Relaxed structures from a DFT study of RuCp2 adsorbed on diamond(100)-(2×1), with one H on each dimer atom

They can include metastable forms and reference structures, such as a clean host or a free molecule. Learned potentials proposed many of the starting structures, and made any amorphous part.

A slab (C138H42Ru), relaxed in r2SCAN+rVV10 with the first 64 atoms held:
181
Lattice="10.0616 0 0 0 10.0616 0 0 0 29" pbc="T T F"
H 0 0.053 5.001
H 2.515 0.054 5
H 5.031 0.055 5
H 7.546 0.054 5
H 0 2.539 5.028
H 2.516 2.54 5.028
H 5.031 2.541 5.029
H 7.546 2.54 5.028
H 0 5.085 5
H 2.516 5.085 5
H 5.031 5.085 5.001
H 7.546 5.085 5
H 0 7.57 5.028
H 2.517 7.57 5.029
H 5.031 7.57 5.028
H 7.545 7.57 5.029
C 0 0.473 6.012
C 2.515 0.473 6.011
C 5.031 0.474 6.012
C 7.546 0.473 6.011
C 0 2.096 6.029
C 2.515 2.097 6.029
C 5.031 2.097 6.03
C 7.546 2.097 6.029
C 0 5.504 6.012
C 2.515 5.504 6.012
C 5.031 5.504 6.012
C 7.546 5.504 6.012
C 0 7.127 6.03
C 2.516 7.127 6.03
C 5.031 7.127 6.029
C 7.546 7.127 6.03
C 1.258 0.11 6.818
C 3.773 0.11 6.818
C 6.288 0.11 6.818
C 8.804 0.11 6.818
C 1.258 2.446 6.843
C 3.773 2.446 6.844
C 6.289 2.446 6.844
C 8.804 2.446 6.843
C 1.258 5.141 6.818
C 3.773 5.141 6.819
C 6.288 5.141 6.819
C 8.804 5.141 6.818
C 1.258 7.477 6.843
C 3.774 7.477 6.843
C 6.288 7.477 6.843
C 8.804 7.477 6.843
C 1.258 3.808 7.638
C 3.773 3.808 7.638
C 6.289 3.808 7.638
C 8.804 3.808 7.638
C 1.258 8.839 7.638
C 3.773 8.839 7.638
C 6.288 8.839 7.638
C 8.804 8.839 7.638
C 1.258 1.258 7.823
C 3.773 1.258 7.823
C 6.288 1.258 7.823
C 8.804 1.258 7.823
C 1.258 6.289 7.823
C 3.773 6.289 7.824
C 6.288 6.289 7.824
C 8.804 6.289 7.823
C 0 3.808 8.563
C 2.516 3.809 8.563
C 5.031 3.808 8.563
C 7.546 3.809 8.563
C 0 8.839 8.563
C 2.515 8.839 8.563
C 5.03 8.839 8.563
C 7.546 8.839 8.563
C 0 1.261 8.675
C 2.516 1.261 8.675
C 5.031 1.261 8.675
C 7.546 1.261 8.675
C 0 6.292 8.674
C 2.515 6.292 8.675
C 5.03 6.292 8.675
C 7.546 6.292 8.675
C 0 2.555 9.456
C 2.516 2.555 9.456
C 5.031 2.556 9.457
C 7.546 2.555 9.456
C 0 7.587 9.456
C 2.515 7.587 9.457
C 5.03 7.587 9.457
C 7.546 7.587 9.456
C 0 0.008 9.569
C 2.515 0.008 9.569
C 5.031 0.008 9.569
C 7.546 0.008 9.569
C 0 5.039 9.568
C 2.515 5.039 9.568
C 5.031 5.039 9.569
C 7.546 5.039 9.568
C 1.258 2.558 10.307
C 3.773 2.558 10.309
C 6.289 2.558 10.309
C 8.804 2.558 10.307
C 1.258 7.589 10.309
C 3.773 7.589 10.309
C 6.288 7.589 10.308
C 8.805 7.589 10.307
C 1.258 0.009 10.495
C 3.773 0.009 10.495
C 6.289 0.009 10.495
C 8.804 0.009 10.495
C 1.258 5.04 10.493
C 3.773 5.04 10.494
C 6.288 5.04 10.493
C 8.804 5.04 10.492
C 1.258 1.372 11.289
C 3.773 1.371 11.29
C 6.289 1.371 11.29
C 8.804 1.371 11.289
C 1.258 3.707 11.311
C 3.773 3.707 11.313
C 6.289 3.707 11.313
C 8.804 3.707 11.31
C 1.258 6.401 11.29
C 3.773 6.402 11.289
C 6.288 6.402 11.287
C 8.804 6.401 11.286
C 1.258 8.737 11.314
C 3.773 8.738 11.314
C 6.288 8.737 11.314
C 8.804 8.737 11.314
C 0.001 1.723 12.102
C 2.515 1.722 12.103
C 5.031 1.722 12.104
C 7.547 1.722 12.103
C 0 3.346 12.116
C 2.515 3.344 12.119
C 5.031 3.344 12.12
C 7.547 3.346 12.12
C -0.001 6.75 12.103
C 2.515 6.752 12.103
C 5.031 6.752 12.102
C 7.547 6.75 12.098
C 0 8.374 12.12
C 2.515 8.375 12.121
C 5.031 8.374 12.12
C 7.546 8.373 12.12
H 0.004 1.281 13.104
H 2.514 1.283 13.106
H 5.031 1.281 13.106
H 7.545 1.279 13.105
H 2.516 3.763 13.131
H 5.029 3.763 13.132
H 7.551 3.767 13.131
H 10.059 3.773 13.121
H 2.516 6.311 13.106
H 5.029 6.314 13.105
H 7.551 6.302 13.095
H 10.058 6.306 13.105
H 0 8.794 13.132
H 2.515 8.793 13.132
H 5.032 8.792 13.133
H 7.544 8.791 13.132
H 8.994 2.624 14.813
H 6.463 5.276 14.782
H 8.419 7.133 15.012
H 0.888 4.477 15.068
C 9.379 3.022 15.74
C 6.874 5.659 15.704
C 7.908 6.64 15.825
C 0.35 4.001 15.874
Ru 8.572 4.779 16.75
C 6.469 5.278 17.019
C 8.948 2.654 17.051
C 8.141 6.862 17.217
H 8.181 1.932 17.285
C 0.556 4.239 17.267
H 5.704 4.557 17.262
H 8.86 7.549 17.636
H 1.272 4.924 17.695
C 9.713 3.405 17.995
C 7.252 6.021 17.955
H 7.182 5.962 19.029
H 9.626 3.35 19.069

A slab (C138H42Ru), relaxed in r2SCAN+rVV10 with the first 64 atoms held:
181
Lattice="10.0616 0 0 0 10.0616 0 0 0 29" pbc="T T F"
H 0 0.053 5.001
H 2.515 0.054 5
H 5.031 0.055 5
H 7.546 0.054 5
H 0 2.539 5.028
H 2.516 2.54 5.028
H 5.031 2.541 5.029
H 7.546 2.54 5.028
H 0 5.085 5
H 2.516 5.085 5
H 5.031 5.085 5.001
H 7.546 5.085 5
H 0 7.57 5.028
H 2.517 7.57 5.029
H 5.031 7.57 5.028
H 7.545 7.57 5.029
C 0 0.473 6.012
C 2.515 0.473 6.011
C 5.031 0.474 6.012
C 7.546 0.473 6.011
C 0 2.096 6.029
C 2.515 2.097 6.029
C 5.031 2.097 6.03
C 7.546 2.097 6.029
C 0 5.504 6.012
C 2.515 5.504 6.012
C 5.031 5.504 6.012
C 7.546 5.504 6.012
C 0 7.127 6.03
C 2.516 7.127 6.03
C 5.031 7.127 6.029
C 7.546 7.127 6.03
C 1.258 0.11 6.818
C 3.773 0.11 6.818
C 6.288 0.11 6.818
C 8.804 0.11 6.818
C 1.258 2.446 6.843
C 3.773 2.446 6.844
C 6.289 2.446 6.844
C 8.804 2.446 6.843
C 1.258 5.141 6.818
C 3.773 5.141 6.819
C 6.288 5.141 6.819
C 8.804 5.141 6.818
C 1.258 7.477 6.843
C 3.774 7.477 6.843
C 6.288 7.477 6.843
C 8.804 7.477 6.843
C 1.258 3.808 7.638
C 3.773 3.808 7.638
C 6.289 3.808 7.638
C 8.804 3.808 7.638
C 1.258 8.839 7.638
C 3.773 8.839 7.638
C 6.288 8.839 7.638
C 8.804 8.839 7.638
C 1.258 1.258 7.823
C 3.773 1.258 7.823
C 6.288 1.258 7.823
C 8.804 1.258 7.823
C 1.258 6.289 7.823
C 3.773 6.289 7.824
C 6.288 6.289 7.824
C 8.804 6.289 7.823
C 0 3.808 8.563
C 2.515 3.809 8.563
C 5.031 3.809 8.563
C 7.546 3.809 8.563
C 0 8.839 8.563
C 2.515 8.839 8.563
C 5.03 8.84 8.563
C 7.546 8.839 8.563
C 0 1.261 8.675
C 2.515 1.261 8.675
C 5.03 1.261 8.675
C 7.546 1.261 8.675
C 0 6.292 8.674
C 2.515 6.292 8.675
C 5.03 6.292 8.675
C 7.546 6.292 8.675
C 0 2.556 9.457
C 2.515 2.556 9.457
C 5.031 2.556 9.457
C 7.546 2.556 9.457
C 0 7.587 9.456
C 2.516 7.587 9.457
C 5.031 7.587 9.457
C 7.546 7.587 9.456
C 0 0.009 9.569
C 2.515 0.009 9.569
C 5.031 0.009 9.569
C 7.546 0.009 9.568
C 0 5.039 9.568
C 2.516 5.039 9.569
C 5.031 5.039 9.569
C 7.546 5.039 9.569
C 1.258 2.558 10.309
C 3.773 2.558 10.309
C 6.288 2.558 10.308
C 8.804 2.558 10.309
C 1.258 7.589 10.307
C 3.773 7.589 10.309
C 6.288 7.589 10.308
C 8.804 7.589 10.306
C 1.258 0.009 10.495
C 3.773 0.009 10.495
C 6.288 0.009 10.493
C 8.804 0.009 10.493
C 1.258 5.04 10.493
C 3.773 5.04 10.495
C 6.288 5.04 10.495
C 8.804 5.04 10.494
C 1.258 1.371 11.29
C 3.773 1.371 11.29
C 6.288 1.371 11.289
C 8.804 1.371 11.29
C 1.258 3.707 11.313
C 3.773 3.707 11.314
C 6.288 3.707 11.313
C 8.804 3.707 11.313
C 1.258 6.402 11.287
C 3.773 6.402 11.289
C 6.289 6.402 11.29
C 8.803 6.402 11.287
C 1.258 8.737 11.313
C 3.773 8.738 11.313
C 6.289 8.738 11.311
C 8.804 8.737 11.311
C 0 1.721 12.103
C 2.515 1.722 12.103
C 5.031 1.721 12.103
C 7.545 1.721 12.103
C 0 3.345 12.12
C 2.515 3.345 12.12
C 5.031 3.344 12.12
C 7.546 3.344 12.12
C -0.001 6.751 12.098
C 2.515 6.751 12.102
C 5.031 6.753 12.103
C 7.547 6.754 12.102
C 0 8.373 12.119
C 2.515 8.374 12.12
C 5.032 8.376 12.119
C 7.547 8.376 12.115
H 0.002 1.282 13.107
H 2.515 1.281 13.106
H 5.032 1.28 13.106
H 7.541 1.282 13.106
H 0.002 3.763 13.132
H 2.514 3.765 13.132
H 5.031 3.763 13.132
H 7.545 3.763 13.132
H 2.517 6.304 13.102
H 5.031 6.311 13.106
H 7.549 6.317 13.107
H 10.059 6.306 13.096
H 2.516 8.796 13.131
H 5.031 8.799 13.13
H 7.547 8.799 13.122
H 10.06 8.787 13.133
H 1.126 7.306 14.819
H 8.654 9.937 14.752
H 9.211 5.47 15.031
H 6.688 8.101 15.061
C 0.701 6.93 15.737
C 8.266 9.568 15.689
C 9.716 5.962 15.849
C 7.224 8.601 15.853
Ru 9.057 7.835 16.749
C 8.701 9.972 16.988
C 1.088 7.315 17.057
H 9.474 0.633 17.2
C 9.457 5.75 17.238
H 1.857 8.028 17.308
C 7.018 8.411 17.253
H 8.725 5.073 17.65
H 6.295 7.745 17.701
C 0.281 6.587 17.984
C 7.931 9.256 17.955
H 8.02 9.342 19.027
H 0.335 6.654 19.06

A slab (C138H42Ru), relaxed in r2SCAN+rVV10 with the first 64 atoms held:
181
Lattice="10.0616 0 0 0 10.0616 0 0 0 29" pbc="T T F"
H 0 0.053 5.001
H 2.515 0.054 5
H 5.031 0.055 5
H 7.546 0.054 5
H 0 2.539 5.028
H 2.516 2.54 5.028
H 5.031 2.541 5.029
H 7.546 2.54 5.028
H 0 5.085 5
H 2.516 5.085 5
H 5.031 5.085 5.001
H 7.546 5.085 5
H 0 7.57 5.028
H 2.517 7.57 5.029
H 5.031 7.57 5.028
H 7.545 7.57 5.029
C 0 0.473 6.012
C 2.515 0.473 6.011
C 5.031 0.474 6.012
C 7.546 0.473 6.011
C 0 2.096 6.029
C 2.515 2.097 6.029
C 5.031 2.097 6.03
C 7.546 2.097 6.029
C 0 5.504 6.012
C 2.515 5.504 6.012
C 5.031 5.504 6.012
C 7.546 5.504 6.012
C 0 7.127 6.03
C 2.516 7.127 6.03
C 5.031 7.127 6.029
C 7.546 7.127 6.03
C 1.258 0.11 6.818
C 3.773 0.11 6.818
C 6.288 0.11 6.818
C 8.804 0.11 6.818
C 1.258 2.446 6.843
C 3.773 2.446 6.844
C 6.289 2.446 6.844
C 8.804 2.446 6.843
C 1.258 5.141 6.818
C 3.773 5.141 6.819
C 6.288 5.141 6.819
C 8.804 5.141 6.818
C 1.258 7.477 6.843
C 3.774 7.477 6.843
C 6.288 7.477 6.843
C 8.804 7.477 6.843
C 1.258 3.808 7.638
C 3.773 3.808 7.638
C 6.289 3.808 7.638
C 8.804 3.808 7.638
C 1.258 8.839 7.638
C 3.773 8.839 7.638
C 6.288 8.839 7.638
C 8.804 8.839 7.638
C 1.258 1.258 7.823
C 3.773 1.258 7.823
C 6.288 1.258 7.823
C 8.804 1.258 7.823
C 1.258 6.289 7.823
C 3.773 6.289 7.824
C 6.288 6.289 7.824
C 8.804 6.289 7.823
C 0 3.809 8.563
C 2.515 3.809 8.564
C 5.031 3.809 8.563
C 7.546 3.809 8.563
C 0 8.839 8.563
C 2.515 8.839 8.563
C 5.031 8.839 8.563
C 7.546 8.839 8.563
C 0 1.261 8.674
C 2.515 1.261 8.675
C 5.031 1.261 8.675
C 7.546 1.261 8.675
C 0 6.292 8.675
C 2.515 6.292 8.675
C 5.031 6.292 8.676
C 7.546 6.292 8.675
C 0 2.556 9.456
C 2.515 2.556 9.457
C 5.031 2.556 9.457
C 7.546 2.556 9.456
C 0 7.586 9.456
C 2.515 7.587 9.457
C 5.031 7.587 9.457
C 7.546 7.587 9.457
C 0 0.008 9.568
C 2.515 0.008 9.568
C 5.031 0.008 9.568
C 7.546 0.008 9.568
C 0 5.039 9.569
C 2.515 5.039 9.57
C 5.031 5.039 9.57
C 7.546 5.039 9.569
C 1.258 2.558 10.308
C 3.773 2.558 10.308
C 6.288 2.558 10.308
C 8.804 2.558 10.308
C 1.258 7.589 10.308
C 3.773 7.589 10.308
C 6.288 7.589 10.308
C 8.804 7.589 10.308
C 1.258 0.009 10.493
C 3.773 0.009 10.493
C 6.289 0.009 10.493
C 8.804 0.009 10.493
C 1.258 5.04 10.495
C 3.773 5.04 10.495
C 6.288 5.04 10.495
C 8.804 5.04 10.495
C 1.258 1.37 11.287
C 3.773 1.37 11.287
C 6.289 1.371 11.288
C 8.803 1.371 11.287
C 1.258 3.706 11.315
C 3.773 3.706 11.315
C 6.288 3.706 11.314
C 8.804 3.706 11.314
C 1.258 6.403 11.29
C 3.773 6.403 11.29
C 6.288 6.402 11.29
C 8.804 6.402 11.29
C 1.258 8.738 11.312
C 3.773 8.738 11.312
C 6.289 8.738 11.313
C 8.804 8.738 11.312
C -0.001 1.72 12.1
C 2.515 1.718 12.1
C 5.031 1.72 12.1
C 7.546 1.721 12.102
C 0 3.343 12.121
C 2.515 3.341 12.122
C 5.031 3.343 12.121
C 7.546 3.343 12.12
C 0 6.753 12.103
C 2.515 6.753 12.104
C 5.031 6.753 12.103
C 7.546 6.753 12.103
C 0 8.377 12.119
C 2.515 8.378 12.12
C 5.031 8.377 12.119
C 7.546 8.376 12.119
H 2.515 1.269 13.097
H 5.035 1.273 13.1
H 7.546 1.278 13.104
H 10.056 1.272 13.099
H 0.001 3.76 13.133
H 2.515 3.758 13.135
H 5.03 3.76 13.133
H 7.546 3.762 13.132
H 2.515 6.309 13.104
H 5.032 6.308 13.104
H 7.546 6.312 13.105
H 10.06 6.308 13.104
H 2.515 8.807 13.128
H 5.032 8.803 13.128
H 7.546 8.796 13.131
H 10.06 8.804 13.128
H 1.149 7.676 14.804
H 3.846 7.678 14.832
H 1.14 1.308 15.007
H 3.839 1.308 15.028
C 1.774 7.651 15.683
C 3.203 7.652 15.698
C 1.768 1.234 15.882
C 3.197 1.234 15.892
Ru 2.477 9.42 16.75
C 1.319 7.598 17.036
C 3.63 7.599 17.059
C 1.317 1.138 17.233
C 3.628 1.139 17.251
H 0.289 7.579 17.358
H 4.653 7.582 17.403
H 0.288 1.12 17.557
H 4.652 1.122 17.591
C 2.466 7.566 17.887
C 2.466 1.081 18.079
H 2.457 7.521 18.965
H 2.459 1.01 19.156

A slab (C138H42Ru), relaxed in r2SCAN+rVV10 with the first 64 atoms held:
181
Lattice="10.0616 0 0 0 10.0616 0 0 0 29" pbc="T T F"
H 0 0.053 5.001
H 2.515 0.054 5
H 5.031 0.055 5
H 7.546 0.054 5
H 0 2.539 5.028
H 2.516 2.54 5.028
H 5.031 2.541 5.029
H 7.546 2.54 5.028
H 0 5.085 5
H 2.516 5.085 5
H 5.031 5.085 5.001
H 7.546 5.085 5
H 0 7.57 5.028
H 2.517 7.57 5.029
H 5.031 7.57 5.028
H 7.545 7.57 5.029
C 0 0.473 6.012
C 2.515 0.473 6.011
C 5.031 0.474 6.012
C 7.546 0.473 6.011
C 0 2.096 6.029
C 2.515 2.097 6.029
C 5.031 2.097 6.03
C 7.546 2.097 6.029
C 0 5.504 6.012
C 2.515 5.504 6.012
C 5.031 5.504 6.012
C 7.546 5.504 6.012
C 0 7.127 6.03
C 2.516 7.127 6.03
C 5.031 7.127 6.029
C 7.546 7.127 6.03
C 1.258 0.11 6.818
C 3.773 0.11 6.818
C 6.288 0.11 6.818
C 8.804 0.11 6.818
C 1.258 2.446 6.843
C 3.773 2.446 6.844
C 6.289 2.446 6.844
C 8.804 2.446 6.843
C 1.258 5.141 6.818
C 3.773 5.141 6.819
C 6.288 5.141 6.819
C 8.804 5.141 6.818
C 1.258 7.477 6.843
C 3.774 7.477 6.843
C 6.288 7.477 6.843
C 8.804 7.477 6.843
C 1.258 3.808 7.638
C 3.773 3.808 7.638
C 6.289 3.808 7.638
C 8.804 3.808 7.638
C 1.258 8.839 7.638
C 3.773 8.839 7.638
C 6.288 8.839 7.638
C 8.804 8.839 7.638
C 1.258 1.258 7.823
C 3.773 1.258 7.823
C 6.288 1.258 7.823
C 8.804 1.258 7.823
C 1.258 6.289 7.823
C 3.773 6.289 7.824
C 6.288 6.289 7.824
C 8.804 6.289 7.823
C 0 3.809 8.563
C 2.515 3.809 8.563
C 5.031 3.808 8.563
C 7.546 3.809 8.563
C 0 8.839 8.563
C 2.515 8.839 8.563
C 5.031 8.84 8.564
C 7.546 8.839 8.563
C 0 1.261 8.675
C 2.515 1.261 8.675
C 5.031 1.261 8.675
C 7.546 1.261 8.675
C 0 6.292 8.675
C 2.515 6.292 8.675
C 5.031 6.292 8.675
C 7.546 6.292 8.675
C 0 2.556 9.457
C 2.515 2.556 9.457
C 5.031 2.556 9.457
C 7.546 2.556 9.457
C 0 7.587 9.457
C 2.515 7.587 9.457
C 5.031 7.587 9.457
C 7.546 7.587 9.457
C 0 0.008 9.569
C 2.515 0.008 9.569
C 5.031 0.008 9.569
C 7.546 0.008 9.569
C 0 5.039 9.568
C 2.515 5.039 9.568
C 5.031 5.039 9.569
C 7.546 5.039 9.568
C 1.258 2.558 10.308
C 3.773 2.558 10.309
C 6.288 2.558 10.308
C 8.804 2.558 10.308
C 1.258 7.589 10.308
C 3.773 7.589 10.308
C 6.288 7.589 10.308
C 8.804 7.589 10.308
C 1.258 0.009 10.495
C 3.773 0.009 10.495
C 6.289 0.009 10.495
C 8.804 0.009 10.495
C 1.258 5.04 10.494
C 3.773 5.04 10.494
C 6.288 5.039 10.493
C 8.804 5.04 10.493
C 1.258 1.371 11.29
C 3.773 1.371 11.29
C 6.289 1.372 11.289
C 8.804 1.372 11.289
C 1.258 3.707 11.313
C 3.773 3.707 11.313
C 6.289 3.707 11.312
C 8.804 3.707 11.312
C 1.258 6.401 11.288
C 3.773 6.402 11.288
C 6.288 6.401 11.288
C 8.804 6.401 11.287
C 1.258 8.738 11.314
C 3.773 8.738 11.314
C 6.289 8.737 11.315
C 8.804 8.737 11.315
C 0 1.722 12.103
C 2.515 1.722 12.103
C 5.031 1.722 12.103
C 7.546 1.722 12.103
C 0 3.346 12.119
C 2.515 3.345 12.12
C 5.031 3.346 12.12
C 7.546 3.347 12.12
C 0 6.751 12.101
C 2.515 6.752 12.102
C 5.03 6.751 12.1
C 7.546 6.75 12.101
C 0 8.374 12.121
C 2.515 8.375 12.12
C 5.031 8.374 12.121
C 7.546 8.373 12.122
H 0.001 1.276 13.104
H 2.515 1.281 13.106
H 5.03 1.276 13.104
H 7.547 1.276 13.102
H 0.001 3.773 13.128
H 2.515 3.765 13.131
H 5.031 3.771 13.13
H 7.546 3.774 13.129
H 0.003 6.305 13.101
H 2.515 6.31 13.104
H 5.025 6.305 13.1
H 7.547 6.302 13.099
H 2.515 8.793 13.132
H 5.032 8.791 13.133
H 7.546 8.79 13.135
H 10.061 8.792 13.133
H 6.224 2.535 14.794
H 8.92 2.618 14.778
H 6.164 6.216 14.995
H 8.861 6.302 15.067
C 6.864 2.515 15.662
C 8.293 2.561 15.654
C 6.778 6.154 15.88
C 8.205 6.199 15.918
Ru 7.528 4.293 16.741
C 6.433 2.431 17.021
C 8.744 2.504 17.008
C 6.304 6.029 17.222
H 9.772 2.514 17.334
C 8.614 6.101 17.283
H 5.41 2.376 17.36
H 5.27 5.976 17.526
H 9.631 6.112 17.643
C 7.595 2.424 17.853
C 7.439 5.998 18.089
H 7.603 2.363 18.93
H 7.413 5.915 19.165
